Relaxed structures from a DFT study of a vacancy of S beside a vacancy of S across the layer in free-standing monolayer SnS (puckered)

They can include metastable forms and reference structures, such as a clean host or a free molecule. Learned potentials proposed many of the starting structures, and made any amorphous part.

A slab (S48Sn50, charge -1, net moment 1 μB), relaxed in rev-vdW-DF2:
98
Lattice="20.2639 0 0 0 21.2164 0 0 0 19" pbc="T T F"
Sn 19.976 4.251 7.781
Sn 12.091 4.302 8.046
Sn 16.014 4.39 7.991
Sn 0.056 8.437 8.022
Sn 4.029 8.476 8.019
Sn 8.023 8.551 8.018
Sn 12.012 8.629 7.987
Sn 12.056 12.819 8.049
Sn 7.986 12.887 8.028
Sn 12.24 0.022 8.112
Sn 4.079 4.061 8.109
Sn 8.077 4.225 8.088
Sn 16.081 8.585 8.057
Sn 16.278 12.719 8.062
Sn 0.009 12.793 8.076
Sn 3.997 12.834 8.058
Sn 8.107 16.948 8.106
Sn 12.26 17.043 8.095
Sn 16.282 17.038 8.146
Sn 3.93 17.126 8.131
Sn 8.189 21.18 8.11
Sn 16.402 0.132 8.153
Sn 20.235 17.155 8.183
S 18.428 6.502 8.347
S 2.064 6.651 8.323
Sn 4.14 21.046 8.273
S 17.974 2.64 8.442
S 6.066 6.692 8.379
S 10.037 6.773 8.399
S 14.053 6.856 8.409
S 14.393 10.755 8.396
S 2.031 10.984 8.411
S 10.133 11.02 8.39
S 18.282 10.96 8.415
S 6.008 11.051 8.408
S 10.367 15.053 8.414
S 14.301 15.278 8.416
S 6.102 2.365 8.498
S 10.132 2.462 8.454
S 14.102 2.524 8.455
S 6.203 15.128 8.457
S 18.252 15.211 8.496
S 1.931 15.299 8.499
S 2.208 19.228 8.536
S 6.259 19.265 8.493
S 10.204 19.43 8.489
S 14.263 19.477 8.505
Sn 1.736 2.092 8.803
S 18.597 19.891 8.76
Sn 20.18 0.247 10.209
S 0.519 3.95 10.245
S 16.007 4.778 10.547
S 4.119 4.538 10.637
S 8.092 4.597 10.638
S 12.068 4.69 10.598
S 16.445 8.594 10.636
S 0.042 8.821 10.583
S 4.043 8.814 10.585
S 8.036 8.925 10.573
S 12.073 8.924 10.553
S 12.379 12.916 10.611
S 16.24 13.048 10.628
S 8.166 13.057 10.598
S 4.003 13.155 10.621
S 8.171 0.327 10.671
S 12.187 0.373 10.675
S 16.187 0.499 10.704
S 0.011 13.071 10.651
S 8.331 17.102 10.661
S 4.214 17.168 10.697
S 12.239 17.328 10.668
S 16.257 17.367 10.705
S 4.264 0.043 10.818
S 20.191 17.347 10.766
Sn 2 6.1 10.861
Sn 18.066 6.446 10.891
Sn 14.045 10.703 10.949
Sn 10.141 2.157 11.026
Sn 14.167 2.237 11.033
Sn 18.192 2.301 11.045
Sn 6.044 6.391 10.959
Sn 10.044 6.458 10.97
Sn 14.015 6.546 10.984
Sn 2.032 10.605 10.972
Sn 18.316 10.573 10.976
Sn 5.997 10.68 10.966
Sn 10 10.77 10.962
Sn 14.261 14.844 10.984
Sn 18.253 14.836 11.048
Sn 10.06 14.903 10.985
Sn 5.989 15.006 11.031
Sn 10.186 19.058 11.046
Sn 6.08 2.017 11.077
Sn 1.998 14.926 11.054
Sn 6.01 19.117 11.094
Sn 14.199 19.176 11.054
Sn 1.851 19.295 11.111
Sn 18.229 19.098 11.219

A slab (S48Sn50, charge -2), relaxed in r2SCAN+rVV10:
98
Lattice="19.7938 0 0 0 21.7673 0 0 0 19" pbc="T T F"
Sn 3.823 21.471 7.698
Sn 3.746 4.142 8.032
Sn 7.846 4.354 8.037
Sn 3.882 8.727 8.116
Sn 7.836 8.784 8.121
Sn 3.888 13.173 8.138
Sn 7.889 13.198 8.131
Sn 3.871 17.478 8.099
Sn 7.858 21.57 8.09
Sn 11.904 0.019 8.202
Sn 11.815 4.389 8.171
Sn 15.839 8.628 8.215
Sn 19.759 8.678 8.209
Sn 11.826 8.774 8.162
Sn 11.914 12.95 8.184
Sn 15.838 13.029 8.241
Sn 19.739 13.113 8.202
Sn 7.973 17.323 8.181
Sn 11.908 17.427 8.236
Sn 19.689 17.552 8.228
Sn 15.948 0.169 8.324
S 5.873 2.621 8.349
Sn 15.805 4.436 8.259
Sn 15.856 17.466 8.286
S 2.224 19.544 8.436
S 9.834 2.629 8.504
Sn 0.034 4.231 8.473
S 5.862 6.998 8.464
S 9.803 7.054 8.534
S 5.871 11.466 8.516
S 6.22 15.393 8.546
S 6.064 19.71 8.533
Sn 1.884 1.743 8.611
S 1.939 6.987 8.605
S 13.853 6.951 8.621
S 10.036 11.183 8.551
S 13.919 11.234 8.638
S 17.805 11.321 8.648
S 1.927 11.394 8.576
S 13.924 15.733 8.641
S 1.819 15.772 8.568
S 9.941 20.002 8.6
S 13.789 2.69 8.655
S 17.847 6.896 8.678
S 10.043 15.614 8.65
S 17.755 15.687 8.691
S 13.918 20.125 8.675
S 17.735 2.689 8.768
S 18.085 20.47 8.862
Sn 19.734 0.24 10.208
S 3.684 0.546 10.163
S 3.871 4.689 10.533
S 7.786 0.411 10.564
S 7.818 4.778 10.562
S 3.944 9.223 10.623
S 7.819 9.235 10.64
S 4.224 17.43 10.627
S 11.803 0.494 10.711
S 11.75 4.868 10.685
S 11.891 9.047 10.694
S 15.86 9.088 10.737
S 0.011 9.154 10.728
S 8.119 13.284 10.665
S 11.99 13.414 10.712
S 19.764 13.525 10.729
S 3.874 13.606 10.655
S 8.028 17.731 10.741
S 15.748 0.563 10.849
S 15.769 4.848 10.778
S 15.831 13.466 10.772
S 11.913 17.9 10.757
S 19.751 17.933 10.763
S 15.844 17.955 10.795
Sn 5.688 2.104 10.856
S 0.015 4.806 10.936
Sn 9.726 2.163 11.018
Sn 5.808 6.448 10.963
Sn 9.76 6.57 11.047
Sn 5.886 11 11.039
Sn 5.948 19.372 11.027
Sn 1.876 19.857 10.971
Sn 2.017 6.49 11.131
Sn 13.758 6.596 11.15
Sn 1.973 10.927 11.094
Sn 9.828 10.943 11.075
Sn 9.944 15.093 11.146
Sn 5.887 15.323 11.072
Sn 1.933 15.365 11.097
Sn 9.897 19.577 11.125
Sn 13.758 2.276 11.181
Sn 17.784 6.523 11.222
Sn 13.822 10.774 11.16
Sn 17.813 10.851 11.163
Sn 13.873 15.202 11.154
Sn 17.796 15.213 11.19
Sn 13.84 19.687 11.182
Sn 17.788 2.187 11.302
Sn 17.831 19.608 11.279

A slab (S48Sn50, charge -2), relaxed in rev-vdW-DF2:
98
Lattice="20.2639 0 0 0 21.2164 0 0 0 19" pbc="T T F"
Sn 3.847 21.007 7.665
Sn 3.89 4.199 8.119
Sn 8.046 4.269 8.107
Sn 3.973 17.023 8.093
Sn 8.061 21.143 8.127
Sn 12.222 0.058 8.235
Sn 12.13 4.3 8.226
Sn 3.996 8.528 8.205
Sn 8.067 8.567 8.188
Sn 12.111 8.581 8.219
Sn 4.009 12.816 8.193
Sn 8.067 12.862 8.17
Sn 8.105 16.985 8.196
Sn 20.206 17.129 8.248
Sn 16.183 4.349 8.286
Sn 16.174 8.508 8.301
Sn 20.221 8.513 8.291
Sn 12.162 12.739 8.254
Sn 16.218 12.771 8.301
Sn 20.225 12.809 8.259
Sn 12.177 17.061 8.265
Sn 16.247 17.062 8.333
Sn 16.396 0.174 8.354
S 6.018 2.512 8.357
S 2.235 19.045 8.424
S 10.106 2.485 8.497
Sn 20.244 4.258 8.502
S 6.04 6.745 8.489
S 6.028 11.032 8.53
S 6.3 15.003 8.549
S 6.188 19.228 8.458
Sn 1.911 1.799 8.621
S 14.145 2.52 8.64
S 1.974 6.722 8.632
S 14.167 6.746 8.647
S 10.079 6.776 8.555
S 10.249 10.908 8.579
S 1.993 11.001 8.592
S 1.901 15.25 8.555
S 10.238 15.188 8.614
S 14.27 15.296 8.619
S 10.168 19.45 8.557
S 14.261 19.515 8.641
S 18.24 6.702 8.702
S 14.219 10.948 8.655
S 18.224 10.973 8.664
S 18.206 15.201 8.679
S 18.143 2.581 8.757
S 18.588 19.881 8.87
Sn 20.237 0.258 10.24
S 3.723 0.537 10.187
S 8.007 0.343 10.657
S 4.013 4.547 10.672
S 8.039 4.569 10.675
S 8.054 8.902 10.746
S 8.25 12.954 10.737
S 4.008 13.14 10.746
S 4.264 17.024 10.654
S 12.126 0.385 10.79
S 12.067 4.64 10.784
S 16.128 4.661 10.845
S 12.156 8.797 10.787
S 0.005 8.857 10.85
S 4.05 8.879 10.754
S 12.244 13.097 10.82
S 20.261 13.1 10.824
S 8.152 17.293 10.794
S 0.006 17.374 10.821
S 12.171 17.389 10.825
S 16.173 0.444 10.913
Sn 5.797 2.098 10.892
S 16.199 8.849 10.86
S 16.208 13.095 10.87
S 16.261 17.42 10.882
S 20.232 4.64 11.027
Sn 5.997 6.34 11.043
Sn 6.055 19.006 10.988
Sn 1.972 19.359 11.003
Sn 9.995 2.146 11.051
Sn 10.036 6.404 11.107
Sn 6.052 10.708 11.096
Sn 10.065 10.7 11.136
Sn 2.02 14.979 11.124
Sn 6.031 14.956 11.11
Sn 10.114 19.172 11.123
Sn 14.15 2.222 11.203
Sn 2.031 6.358 11.199
Sn 14.093 6.45 11.207
Sn 14.124 10.598 11.212
Sn 18.225 10.64 11.219
Sn 2.025 10.673 11.153
Sn 10.135 14.835 11.153
Sn 14.202 14.916 11.182
Sn 18.245 14.872 11.223
Sn 14.169 19.227 11.189
Sn 18.226 2.176 11.335
Sn 18.184 6.397 11.28
Sn 18.304 19.103 11.329
